Relaxed structures from a DFT study of In on Mo's site at the 1/2⟨111⟩ 71° mixed dislocation in Mo (Im-3m)

They can include metastable forms and reference structures, such as a clean host or a free molecule. Learned potentials proposed many of the starting structures, and made any amorphous part.

The defect in the dipole's cell (InMo608), relaxed in PBEsol with the first 426 atoms held:
609
Lattice="37.2058 0 -0.4518 1.2365 31.0146 0.4354 0 0 8.1315" pbc="T T T"
Mo 36.503 13.11 -0.17
Mo 32.739 15.192 -0.154
Mo 25.064 1.937 -0.149
Mo 32.927 1.933 -0.083
Mo 28.993 4.07 -0.117
Mo 36.82 4.25 -0.085
Mo 21.181 4.267 -0.144
Mo 25.13 6.333 -0.12
Mo 32.86 6.316 -0.112
Mo 17.371 6.608 -0.111
Mo 28.992 8.49 -0.117
Mo 36.648 8.634 -0.127
Mo 21.357 8.67 -0.1
Mo 32.789 10.741 -0.128
Mo 25.204 10.775 -0.101
Mo 28.992 12.929 -0.115
Mo 21.506 13.174 -0.055
Mo 25.257 15.262 -0.067
Mo 13.905 9.036 0.001
Mo 17.725 11.089 -0.047
Mo 21.602 17.72 0.013
Mo 25.364 19.785 -0.009
Mo 10.41 11.468 0.111
Mo 25.914 24.302 0.098
Mo 22.092 26.64 0.133
Mo 6.924 9.01 0.228
Mo 2.95 15.581 0.2
Mo 26.207 28.594 0.22
Mo 22.271 30.952 0.219
Mo 3.434 6.584 0.337
Mo 3.089 11.046 0.273
Mo 30.236 26.26 0.323
Mo 30.23 30.675 0.32
Mo 3.693 2.279 0.429
Mo 7.634 4.643 0.438
Mo 34.261 28.602 0.422
Mo 38.205 30.953 0.424
Mo 34.562 24.32 0.545
Mo 11.747 2.535 0.604
Mo 19.779 2.158 0.719
Mo 15.888 4.507 0.737
Mo 11.963 6.821 0.708
Mo 35.222 15.301 0.719
Mo 35.098 19.82 0.652
Mo 31.366 21.813 0.748
Mo 27.685 1.873 0.775
Mo 35.569 2.031 0.842
Mo 31.592 4.093 0.797
Mo 23.794 4.17 0.767
Mo 27.705 6.286 0.785
Mo 35.445 6.386 0.794
Mo 19.969 6.503 0.786
Mo 31.546 8.502 0.784
Mo 23.896 8.584 0.795
Mo 16.336 8.886 0.841
Mo 27.727 10.72 0.792
Mo 35.31 10.815 0.764
Mo 20.198 10.967 0.831
Mo 31.505 12.939 0.774
Mo 23.987 13.062 0.827
Mo 27.742 15.172 0.808
Mo 31.481 17.376 0.753
Mo 27.792 19.628 0.838
Mo 20.321 15.509 0.894
Mo 24.059 17.587 0.887
Mo 24.305 22.133 0.948
Mo 9.275 9.206 1.041
Mo 12.848 11.391 0.952
Mo 1.182 26.657 0.961
Mo 5.542 11.198 1.137
Mo 1.664 17.777 1.082
Mo 28.678 24.198 1.081
Mo 24.753 26.512 1.052
Mo 20.862 28.861 1.069
Mo 24.936 30.825 1.146
Mo 6.079 6.699 1.244
Mo 1.978 8.735 1.219
Mo 1.771 13.242 1.159
Mo 28.894 28.484 1.185
Mo 2.253 4.361 1.279
Mo 32.871 30.719 1.268
Mo 2.436 0.066 1.365
Mo 6.379 2.417 1.367
Mo 33.007 26.376 1.351
Mo 36.948 28.74 1.36
Mo 10.405 4.759 1.465
Mo 37.551 19.973 1.516
Mo 37.207 24.435 1.452
Mo 18.37 0.067 1.57
Mo 22.428 2.039 1.639
Mo 14.434 2.425 1.569
Mo 37.691 15.438 1.589
Mo 33.953 17.482 1.607
Mo 33.717 22.009 1.561
Mo 30.302 1.872 1.702
Mo 26.396 4.1 1.68
Mo 34.199 4.157 1.712
Mo 18.549 4.379 1.656
Mo 30.28 6.28 1.691
Mo 22.553 6.41 1.687
Mo 14.726 6.717 1.691
Mo 26.442 8.519 1.693
Mo 34.1 8.553 1.686
Mo 18.83 8.77 1.719
Mo 30.258 10.707 1.687
Mo 22.694 10.862 1.719
Mo 26.483 12.975 1.71
Mo 34.012 13.005 1.66
Mo 30.241 15.144 1.683
Mo 30.231 19.551 1.678
Mo 15.277 11.234 1.798
Mo 19.039 13.299 1.776
Mo 22.786 15.382 1.77
Mo 26.517 17.452 1.752
Mo 22.916 19.93 1.836
Mo 26.736 21.983 1.788
Mo 11.562 9.219 1.891
Mo 23.269 24.411 1.9
Mo 7.973 11.368 1.982
Mo 4.231 13.387 2.03
Mo 27.464 26.366 2.005
Mo 23.527 28.731 1.992
Mo 0.83 6.478 2.149
Mo 4.482 8.855 2.097
Mo 0.609 10.919 2.105
Mo 27.591 30.718 2.084
Mo 1.02 2.149 2.216
Mo 4.919 4.491 2.198
Mo 8.834 6.815 2.218
Mo 31.571 28.487 2.169
Mo 35.532 30.827 2.206
Mo 9.07 2.532 2.331
Mo 31.807 24.203 2.282
Mo 35.722 26.528 2.302
Mo 36.159 22.164 2.403
Mo 17.114 2.289 2.507
Mo 13.177 4.653 2.495
Mo 36.503 13.11 2.54
Mo 36.41 17.632 2.47
Mo 32.668 19.651 2.517
Mo 25.064 1.937 2.562
Mo 32.927 1.933 2.628
Mo 28.993 4.07 2.593
Mo 36.82 4.25 2.625
Mo 21.181 4.267 2.567
Mo 25.13 6.333 2.59
Mo 32.86 6.316 2.599
Mo 17.371 6.608 2.6
Mo 28.992 8.49 2.594
Mo 36.648 8.634 2.584
Mo 21.357 8.67 2.61
Mo 32.789 10.741 2.583
Mo 25.204 10.775 2.61
Mo 28.992 12.929 2.596
Mo 32.739 15.192 2.556
Mo 25.257 15.262 2.644
Mo 28.991 17.365 2.607
Mo 29.079 21.8 2.609
Mo 13.905 9.036 2.712
Mo 17.725 11.089 2.663
Mo 21.506 13.174 2.656
Mo 21.602 17.72 2.723
Mo 25.364 19.785 2.702
Mo 2.414 28.87 2.735
Mo 10.41 11.467 2.822
Mo 25.915 24.302 2.808
Mo 22.092 26.64 2.843
Mo 6.924 9.01 2.939
Mo 2.95 15.581 2.911
Mo 26.207 28.594 2.931
Mo 22.271 30.952 2.93
Mo 3.434 6.584 3.047
Mo 3.089 11.046 2.983
Mo 30.236 26.26 3.034
Mo 30.23 30.675 3.031
Mo 3.693 2.279 3.139
Mo 7.634 4.643 3.148
Mo 34.261 28.602 3.132
Mo 38.205 30.953 3.135
Mo 11.747 2.535 3.315
Mo 34.562 24.32 3.256
Mo 19.779 2.158 3.43
Mo 15.888 4.507 3.448
Mo 11.963 6.821 3.419
Mo 35.222 15.301 3.429
Mo 35.098 19.82 3.363
Mo 27.685 1.873 3.485
Mo 31.592 4.093 3.508
Mo 23.794 4.17 3.477
Mo 27.705 6.286 3.495
Mo 35.445 6.386 3.505
Mo 19.969 6.503 3.497
Mo 31.546 8.502 3.495
Mo 23.896 8.584 3.505
Mo 27.727 10.72 3.502
Mo 35.31 10.815 3.475
Mo 20.198 10.967 3.542
Mo 31.505 12.939 3.485
Mo 23.987 13.062 3.537
Mo 27.742 15.172 3.518
Mo 31.481 17.376 3.464
Mo 27.792 19.628 3.548
Mo 31.366 21.813 3.458
Mo 35.569 2.031 3.553
Mo 16.336 8.886 3.552
Mo 20.321 15.509 3.605
Mo 24.059 17.587 3.598
Mo 12.848 11.391 3.662
Mo 24.305 22.133 3.658
Mo 1.182 26.657 3.671
Mo 9.274 9.205 3.752
Mo 5.542 11.198 3.848
Mo 1.664 17.777 3.792
Mo 28.677 24.197 3.791
Mo 24.753 26.512 3.762
Mo 20.862 28.861 3.78
Mo 1.978 8.735 3.929
Mo 1.771 13.242 3.869
Mo 28.894 28.484 3.895
Mo 24.936 30.825 3.857
Mo 2.253 4.361 3.99
Mo 6.079 6.699 3.954
Mo 32.871 30.719 3.978
Mo 2.436 0.066 4.075
Mo 6.379 2.417 4.078
Mo 33.007 26.376 4.062
Mo 36.948 28.74 4.071
Mo 10.405 4.759 4.176
Mo 37.551 19.973 4.227
Mo 37.207 24.435 4.163
Mo 18.37 0.067 4.28
Mo 22.428 2.039 4.349
Mo 14.434 2.425 4.279
Mo 37.691 15.438 4.299
Mo 33.953 17.482 4.318
Mo 33.717 22.009 4.271
Mo 30.302 1.872 4.413
Mo 26.396 4.1 4.39
Mo 34.199 4.157 4.423
Mo 18.549 4.379 4.367
Mo 30.28 6.28 4.402
Mo 22.553 6.41 4.398
Mo 14.726 6.717 4.402
Mo 26.442 8.519 4.404
Mo 34.1 8.553 4.396
Mo 18.83 8.77 4.429
Mo 30.258 10.707 4.397
Mo 22.694 10.862 4.429
Mo 26.483 12.975 4.42
Mo 34.012 13.005 4.37
Mo 30.241 15.144 4.393
Mo 30.231 19.551 4.388
Mo 15.277 11.234 4.509
Mo 19.039 13.299 4.487
Mo 22.786 15.382 4.48
Mo 26.517 17.452 4.462
Mo 22.916 19.93 4.547
Mo 26.736 21.983 4.498
Mo 11.562 9.219 4.602
Mo 23.269 24.411 4.61
Mo 7.973 11.368 4.693
Mo 4.231 13.387 4.741
Mo 27.464 26.366 4.715
Mo 23.527 28.731 4.703
Mo 4.482 8.855 4.808
Mo 0.609 10.919 4.816
Mo 27.591 30.718 4.794
Mo 1.02 2.149 4.926
Mo 4.919 4.491 4.909
Mo 0.83 6.478 4.86
Mo 8.834 6.815 4.928
Mo 31.571 28.487 4.879
Mo 35.532 30.827 4.917
Mo 9.07 2.532 5.041
Mo 31.806 24.204 4.992
Mo 35.722 26.528 5.012
Mo 36.159 22.164 5.113
Mo 17.114 2.289 5.218
Mo 13.177 4.653 5.205
Mo 36.41 17.632 5.18
Mo 32.668 19.651 5.228
Mo 25.064 1.937 5.272
Mo 32.927 1.933 5.338
Mo 28.993 4.07 5.304
Mo 36.82 4.25 5.336
Mo 21.181 4.267 5.277
Mo 25.13 6.333 5.301
Mo 32.86 6.316 5.309
Mo 17.371 6.608 5.31
Mo 28.992 8.49 5.304
Mo 36.648 8.634 5.294
Mo 21.357 8.67 5.321
Mo 32.788 10.741 5.293
Mo 25.204 10.775 5.32
Mo 28.992 12.929 5.307
Mo 36.503 13.11 5.251
Mo 32.739 15.192 5.267
Mo 28.991 17.365 5.318
Mo 29.079 21.8 5.319
Mo 13.905 9.036 5.422
Mo 17.725 11.089 5.374
Mo 21.506 13.174 5.366
Mo 25.257 15.262 5.354
Mo 21.602 17.721 5.434
Mo 25.364 19.785 5.412
Mo 2.414 28.87 5.445
Mo 10.41 11.467 5.532
Mo 25.914 24.302 5.519
Mo 6.924 9.01 5.649
Mo 2.95 15.581 5.621
Mo 22.092 26.64 5.554
Mo 26.207 28.594 5.641
Mo 22.271 30.952 5.64
Mo 3.089 11.046 5.694
Mo 30.235 26.26 5.744
Mo 30.23 30.675 5.741
Mo 3.693 2.279 5.85
Mo 3.434 6.584 5.758
Mo 34.261 28.602 5.843
Mo 38.205 30.953 5.845
Mo 7.634 4.642 5.859
Mo 11.747 2.535 6.025
Mo 34.561 24.32 5.966
Mo 19.779 2.158 6.14
Mo 11.963 6.821 6.129
Mo 35.222 15.301 6.14
Mo 35.098 19.82 6.073
Mo 27.685 1.873 6.196
Mo 31.592 4.093 6.218
Mo 23.794 4.17 6.188
Mo 15.888 4.507 6.158
Mo 27.705 6.286 6.206
Mo 35.445 6.386 6.215
Mo 19.969 6.503 6.207
Mo 31.546 8.502 6.205
Mo 23.896 8.584 6.216
Mo 27.727 10.72 6.213
Mo 35.31 10.815 6.185
Mo 31.505 12.939 6.195
Mo 23.987 13.062 6.248
Mo 27.742 15.172 6.229
Mo 31.481 17.376 6.174
Mo 31.366 21.813 6.169
Mo 35.569 2.031 6.263
Mo 16.336 8.886 6.262
Mo 20.198 10.967 6.252
Mo 20.321 15.509 6.315
Mo 24.059 17.587 6.308
Mo 27.792 19.628 6.259
Mo 12.848 11.39 6.373
Mo 24.305 22.133 6.369
Mo 1.182 26.657 6.382
Mo 9.274 9.206 6.463
Mo 1.664 17.777 6.503
Mo 28.677 24.197 6.502
Mo 24.753 26.512 6.473
Mo 20.862 28.861 6.49
Mo 1.978 8.735 6.64
Mo 5.542 11.198 6.558
Mo 1.771 13.242 6.58
Mo 28.894 28.484 6.606
Mo 24.936 30.826 6.567
Mo 2.253 4.361 6.7
Mo 6.079 6.699 6.665
Mo 32.871 30.719 6.689
Mo 2.436 0.066 6.786
Mo 6.379 2.417 6.789
Mo 33.007 26.376 6.772
Mo 36.948 28.74 6.781
Mo 10.405 4.758 6.887
Mo 37.551 19.973 6.937
Mo 37.207 24.435 6.873
Mo 18.37 0.067 6.991
Mo 14.434 2.425 6.99
Mo 37.691 15.438 7.009
Mo 33.953 17.482 7.028
Mo 33.717 22.009 6.981
Mo 30.302 1.872 7.124
Mo 22.428 2.039 7.06
Mo 26.396 4.1 7.101
Mo 34.199 4.157 7.134
Mo 18.549 4.379 7.078
Mo 30.28 6.28 7.113
Mo 22.553 6.41 7.109
Mo 14.726 6.717 7.113
Mo 26.442 8.519 7.115
Mo 34.1 8.553 7.107
Mo 18.83 8.77 7.14
Mo 30.258 10.707 7.108
Mo 22.694 10.862 7.14
Mo 26.483 12.975 7.131
Mo 34.012 13.005 7.081
Mo 30.241 15.144 7.104
Mo 30.231 19.551 7.098
Mo 15.277 11.234 7.22
Mo 19.039 13.299 7.198
Mo 22.786 15.382 7.191
Mo 26.517 17.452 7.172
Mo 26.736 21.983 7.208
Mo 11.562 9.219 7.313
Mo 22.916 19.93 7.257
Mo 23.269 24.411 7.32
Mo 7.973 11.368 7.404
Mo 27.464 26.366 7.425
Mo 23.527 28.731 7.413
Mo 4.482 8.855 7.519
Mo 0.609 10.919 7.527
Mo 4.231 13.387 7.452
Mo 27.591 30.718 7.504
Mo 1.02 2.149 7.637
Mo 4.919 4.491 7.62
Mo 0.83 6.478 7.571
Mo 8.834 6.815 7.639
Mo 31.571 28.487 7.589
Mo 35.532 30.827 7.627
Mo 31.807 24.204 7.702
Mo 35.722 26.528 7.722
Mo 9.07 2.532 7.752
Mo 36.159 22.164 7.823
Mo 17.114 2.289 7.929
Mo 13.177 4.653 7.916
Mo 36.41 17.632 7.89
Mo 32.668 19.651 7.938
Mo 28.991 17.365 8.028
Mo 29.078 21.8 8.029
Mo 2.414 28.87 8.156
Mo 14.125 13.564 0.038
Mo 17.857 15.635 0.019
Mo 10.399 15.87 0.105
Mo 21.811 22.249 0.07
Mo 6.688 13.536 0.182
Mo 7.769 0.302 0.521
Mo 15.708 0.197 0.643
Mo 16.583 13.429 0.902
Mo 5.071 28.988 0.946
Mo 9.16 13.641 1.036
Mo 12.9 15.844 0.98
Mo 16.656 17.954 0.962
Mo 9.132 18.07 1.01
Mo 20.445 20.051 0.958
Mo 5.329 20.203 1.024
Mo 12.947 20.236 0.972
Mo 1.453 22.284 1.022
Mo 16.756 22.433 0.988
Mo 9.021 22.513 0.977
Mo 20.674 24.516 1.003
Mo 5.194 24.633 0.994
Mo 12.975 24.796 0.974
Mo 9.044 26.934 0.985
Mo 16.848 26.851 1.021
Mo 12.957 29.147 1.013
Mo 5.418 15.716 1.071
Mo 10.411 0.346 1.468
Mo 19.137 17.843 1.843
Mo 11.65 13.652 1.893
Mo 7.902 15.825 1.944
Mo 15.385 15.756 1.855
Mo 11.65 18.073 1.904
Mo 15.451 20.234 1.89
Mo 7.839 20.269 1.916
Mo 19.285 22.349 1.889
Mo 3.993 22.384 1.915
In 11.649 22.532 1.904
Mo 7.766 24.71 1.9
Mo 15.526 24.693 1.908
Mo 3.819 26.769 1.873
Mo 19.462 26.753 1.932
Mo 11.648 26.964 1.905
Mo 7.714 29.087 1.872
Mo 15.578 29.083 1.936
Mo 4.137 17.907 1.959
Mo 5.107 0.195 2.292
Mo 13.051 0.302 2.416
Mo 14.124 13.565 2.748
Mo 17.856 15.635 2.729
Mo 10.399 15.872 2.817
Mo 6.628 18.012 2.839
Mo 14.164 18.033 2.795
Mo 2.825 20.1 2.846
Mo 10.351 20.248 2.841
Mo 17.95 20.156 2.78
Mo 21.815 22.249 2.78
Mo 6.53 22.464 2.819
Mo 14.274 22.495 2.833
Mo 2.603 24.541 2.802
Mo 18.091 24.609 2.811
Mo 10.321 24.801 2.834
Mo 6.441 26.864 2.786
Mo 14.251 26.927 2.825
Mo 10.338 29.148 2.796
Mo 6.687 13.533 2.892
Mo 18.214 28.981 2.86
Mo 7.769 0.303 3.232
Mo 15.706 0.194 3.353
Mo 16.582 13.432 3.612
Mo 9.159 13.639 3.746
Mo 12.9 15.842 3.692
Mo 16.657 17.953 3.674
Mo 9.13 18.069 3.727
Mo 20.446 20.051 3.668
Mo 5.328 20.203 3.736
Mo 12.908 20.309 3.7
Mo 1.457 22.283 3.732
Mo 16.759 22.435 3.706
Mo 9.11 22.516 3.705
Mo 20.675 24.516 3.713
Mo 5.193 24.632 3.706
Mo 12.928 24.719 3.704
Mo 9.043 26.937 3.704
Mo 16.849 26.852 3.733
Mo 5.069 28.989 3.656
Mo 12.958 29.148 3.725
Mo 5.418 15.716 3.78
Mo 10.41 0.344 4.179
Mo 11.649 13.653 4.604
Mo 15.386 15.753 4.566
Mo 19.136 17.845 4.555
Mo 11.653 18.078 4.619
Mo 15.444 20.234 4.604
Mo 7.843 20.273 4.632
Mo 19.292 22.349 4.602
Mo 3.99 22.384 4.626
Mo 7.769 24.704 4.615
Mo 15.52 24.693 4.625
Mo 3.821 26.769 4.585
Mo 19.462 26.752 4.643
Mo 11.651 26.959 4.62
Mo 7.71 29.093 4.585
Mo 15.579 29.085 4.648
Mo 7.899 15.819 4.656
Mo 4.138 17.907 4.67
Mo 11.649 22.528 4.681
Mo 5.109 0.192 5.003
Mo 13.051 0.306 5.125
Mo 17.859 15.634 5.438
Mo 14.124 13.562 5.457
Mo 10.397 15.871 5.525
Mo 6.629 18.011 5.548
Mo 14.156 18.048 5.497
Mo 17.952 20.158 5.488
Mo 10.376 20.296 5.529
Mo 21.811 22.248 5.49
Mo 6.547 22.464 5.52
Mo 14.217 22.498 5.522
Mo 2.601 24.542 5.511
Mo 18.091 24.608 5.52
Mo 10.351 24.753 5.524
Mo 6.441 26.866 5.494
Mo 14.242 26.914 5.525
Mo 10.338 29.149 5.505
Mo 6.688 13.536 5.603
Mo 2.823 20.097 5.555
Mo 18.218 28.982 5.569
Mo 7.769 0.304 5.944
Mo 15.705 0.193 6.065
Mo 16.582 13.431 6.323
Mo 12.901 15.844 6.404
Mo 16.655 17.954 6.385
Mo 9.14 18.084 6.439
Mo 20.447 20.049 6.38
Mo 5.328 20.205 6.448
Mo 12.922 20.283 6.412
Mo 1.457 22.283 6.444
Mo 16.74 22.434 6.419
Mo 9.078 22.515 6.419
Mo 20.677 24.517 6.425
Mo 5.193 24.631 6.417
Mo 12.945 24.747 6.417
Mo 9.053 26.921 6.416
Mo 16.848 26.853 6.445
Mo 5.067 28.989 6.369
Mo 12.958 29.147 6.436
Mo 9.16 13.638 6.458
Mo 5.416 15.715 6.493
Mo 10.412 0.344 6.889
Mo 11.65 13.652 7.313
Mo 15.387 15.75 7.274
Mo 19.135 17.843 7.264
Mo 11.646 18.079 7.32
Mo 15.448 20.239 7.305
Mo 7.846 20.269 7.333
Mo 19.288 22.349 7.31
Mo 3.986 22.384 7.334
Mo 11.649 22.53 7.26
Mo 7.772 24.71 7.315
Mo 15.523 24.687 7.325
Mo 3.82 26.769 7.294
Mo 11.645 26.959 7.321
Mo 7.713 29.089 7.292
Mo 7.9 15.823 7.364
Mo 4.138 17.908 7.379
Mo 19.461 26.752 7.353
Mo 15.582 29.089 7.355
Mo 5.109 0.192 7.714
Mo 13.051 0.304 7.837
Mo 14.164 18.034 8.209
Mo 17.951 20.156 8.2
Mo 10.391 20.324 8.243
Mo 6.528 22.465 8.233
Mo 14.184 22.498 8.236
Mo 2.602 24.541 8.223
Mo 18.091 24.609 8.232
Mo 10.368 24.726 8.237
Mo 6.44 26.865 8.206
Mo 14.251 26.93 8.237
Mo 10.338 29.15 8.216
Mo 6.628 18.011 8.26
Mo 2.823 20.099 8.268
Mo 18.216 28.982 8.281

The defect in the perfect supercell (InMo215), relaxed in PBEsol with the first 36 atoms held:
216
Lattice="20.444 0 -0.9035 11.4997 19.9182 0 0 0 8.1315" pbc="T T T"
Mo 7.667 8.853 0
Mo 11.5 11.066 0
Mo 23 13.279 0
Mo 19.166 15.492 0
Mo 10.222 8.853 0.904
Mo 6.389 11.066 0.904
Mo 17.889 13.279 0.904
Mo 21.722 15.492 0.904
Mo 8.944 6.639 1.807
Mo 8.944 11.066 1.807
Mo 20.444 13.279 1.807
Mo 20.444 17.705 1.807
Mo 7.667 8.853 2.711
Mo 11.5 11.066 2.711
Mo 23 13.279 2.711
Mo 19.166 15.492 2.711
Mo 10.222 8.853 3.614
Mo 6.389 11.066 3.614
Mo 17.889 13.279 3.614
Mo 21.722 15.492 3.614
Mo 8.944 6.639 4.518
Mo 8.944 11.066 4.518
Mo 20.444 13.279 4.518
Mo 20.444 17.705 4.518
Mo 7.667 8.853 5.421
Mo 11.5 11.066 5.421
Mo 23 13.279 5.421
Mo 19.166 15.492 5.421
Mo 10.222 8.853 6.325
Mo 6.389 11.066 6.325
Mo 17.889 13.279 6.325
Mo 21.722 15.492 6.325
Mo 8.944 6.639 7.228
Mo 8.944 11.066 7.228
Mo 20.444 13.279 7.228
Mo 20.444 17.705 7.228
Mo 7.667 0 0.001
Mo 3.844 2.214 -0.006
Mo 11.501 2.213 0
In 19.166 2.213 0
Mo 7.667 4.426 0.001
Mo 15.32 4.435 0.002
Mo 3.835 6.643 0
Mo 11.497 6.641 0.001
Mo 19.167 6.653 0.001
Mo 15.333 8.854 0.001
Mo 23.001 8.855 -0.002
Mo 19.167 11.067 0
Mo 7.666 13.278 0.001
Mo 15.335 13.275 0
Mo 11.5 15.491 0.002
Mo 26.832 15.49 0.002
Mo 15.334 17.703 0
Mo 22.998 17.705 0
Mo 26.819 19.911 0.002
Mo 10.221 0 0.903
Mo 6.388 2.213 0.905
Mo 14.045 2.213 0.911
Mo 2.569 4.435 0.903
Mo 10.222 4.427 0.903
Mo 17.851 4.49 0.932
Mo 6.39 6.64 0.904
Mo 14.054 6.642 0.904
Mo 21.726 6.649 0.908
Mo 17.889 8.854 0.903
Mo 14.053 11.07 0.904
Mo 21.723 11.068 0.903
Mo 10.222 13.278 0.904
Mo 25.554 13.277 0.903
Mo 14.055 15.491 0.903
Mo 10.221 17.693 0.904
Mo 17.891 17.704 0.904
Mo 25.554 17.702 0.904
Mo 14.069 19.91 0.903
Mo 29.351 19.857 0.933
Mo 5.112 0 1.807
Mo 12.775 0 1.81
Mo 20.435 0.014 1.798
Mo 1.349 2.214 1.834
Mo 8.949 2.213 1.807
Mo 16.624 2.212 1.8
Mo 5.112 4.427 1.807
Mo 12.775 4.427 1.809
Mo 20.438 4.414 1.799
Mo 16.605 6.651 1.811
Mo 5.113 8.854 1.807
Mo 12.775 8.856 1.807
Mo 20.446 8.856 1.807
Mo 16.611 11.066 1.807
Mo 24.279 11.068 1.808
Mo 12.778 13.277 1.809
Mo 8.943 15.491 1.808
Mo 16.611 15.491 1.807
Mo 24.275 15.491 1.807
Mo 12.782 17.696 1.812
Mo 28.103 17.695 1.81
Mo 7.67 0 2.711
Mo 3.844 2.214 2.713
Mo 11.496 2.213 2.711
Mo 7.67 4.425 2.711
Mo 15.323 4.429 2.717
Mo 3.836 6.643 2.71
Mo 11.5 6.641 2.712
Mo 19.17 6.65 2.715
Mo 15.329 8.859 2.714
Mo 23.001 8.855 2.711
Mo 19.167 11.066 2.71
Mo 7.666 13.277 2.711
Mo 15.333 13.28 2.711
Mo 11.5 15.492 2.712
Mo 26.829 15.485 2.714
Mo 15.335 17.703 2.711
Mo 22.999 17.704 2.712
Mo 26.822 19.915 2.716
Mo 19.162 2.212 2.775
Mo 6.396 2.213 3.616
Mo 14.062 2.213 3.612
Mo 2.562 4.436 3.618
Mo 10.219 4.429 3.614
Mo 17.881 4.44 3.622
Mo 6.39 6.64 3.615
Mo 14.055 6.643 3.613
Mo 21.721 6.636 3.609
Mo 17.887 8.855 3.612
Mo 14.057 11.066 3.615
Mo 21.723 11.07 3.613
Mo 10.22 13.279 3.615
Mo 25.556 13.28 3.614
Mo 14.056 15.489 3.614
Mo 29.385 15.49 3.612
Mo 10.224 17.695 3.62
Mo 17.889 17.705 3.615
Mo 25.554 17.703 3.613
Mo 14.062 19.911 3.618
Mo 21.719 19.916 3.613
Mo 29.38 19.905 3.625
Mo 5.113 0.002 4.515
Mo 12.775 0.001 4.521
Mo 1.295 2.214 4.524
Mo 8.944 2.213 4.518
Mo 16.594 2.213 4.513
Mo 5.114 4.426 4.515
Mo 12.776 4.425 4.521
Mo 20.453 4.44 4.508
Mo 16.615 6.634 4.522
Mo 5.115 8.855 4.516
Mo 12.774 8.855 4.52
Mo 20.448 8.855 4.52
Mo 16.612 11.069 4.519
Mo 24.277 11.065 4.518
Mo 12.777 13.276 4.517
Mo 16.615 15.49 4.516
Mo 24.274 15.49 4.52
Mo 12.773 17.712 4.514
Mo 28.112 17.709 4.523
Mo 3.827 2.214 5.424
Mo 11.492 2.213 5.42
Mo 19.171 2.216 5.358
Mo 7.669 4.428 5.423
Mo 15.327 4.434 5.418
Mo 3.834 6.643 5.423
Mo 11.499 6.64 5.421
Mo 19.165 6.65 5.416
Mo 15.332 8.856 5.422
Mo 23.004 8.86 5.418
Mo 19.168 11.066 5.42
Mo 7.666 13.275 5.423
Mo 15.332 13.279 5.42
Mo 11.501 15.49 5.424
Mo 26.832 15.49 5.422
Mo 15.333 17.702 5.423
Mo 22.999 17.705 5.421
Mo 11.507 19.905 5.414
Mo 19.169 19.916 5.422
Mo 26.826 19.91 5.418
Mo 2.565 -0.002 6.32
Mo 10.219 0.001 6.325
Mo 17.895 0.013 6.334
Mo 6.392 2.213 6.325
Mo 14.045 2.213 6.323
Mo 21.708 2.214 6.334
Mo 2.566 4.43 6.32
Mo 10.219 4.426 6.325
Mo 17.897 4.413 6.334
Mo 6.389 6.641 6.324
Mo 14.053 6.643 6.325
Mo 21.729 6.651 6.322
Mo 17.888 8.854 6.323
Mo 14.056 11.065 6.325
Mo 21.723 11.068 6.325
Mo 10.221 13.279 6.325
Mo 25.554 13.277 6.324
Mo 14.06 15.486 6.322
Mo 10.219 17.695 6.322
Mo 17.889 17.704 6.324
Mo 25.553 17.702 6.326
Mo 5.114 0 7.227
Mo 12.777 -0.001 7.229
Mo 8.94 2.213 7.229
Mo 16.539 2.213 7.202
Mo 5.113 4.427 7.226
Mo 12.776 4.427 7.229
Mo 20.481 4.488 7.2
Mo 16.606 6.649 7.224
Mo 5.114 8.854 7.229
Mo 12.777 8.854 7.229
Mo 20.446 8.854 7.228
Mo 16.611 11.068 7.227
Mo 24.279 11.068 7.229
Mo 12.778 13.279 7.228
Mo 8.943 15.49 7.229
Mo 16.613 15.489 7.228
Mo 24.276 15.491 7.228
Mo 12.783 17.695 7.226
Mo 28.106 17.697 7.225
Mo 11.538 19.855 8.104
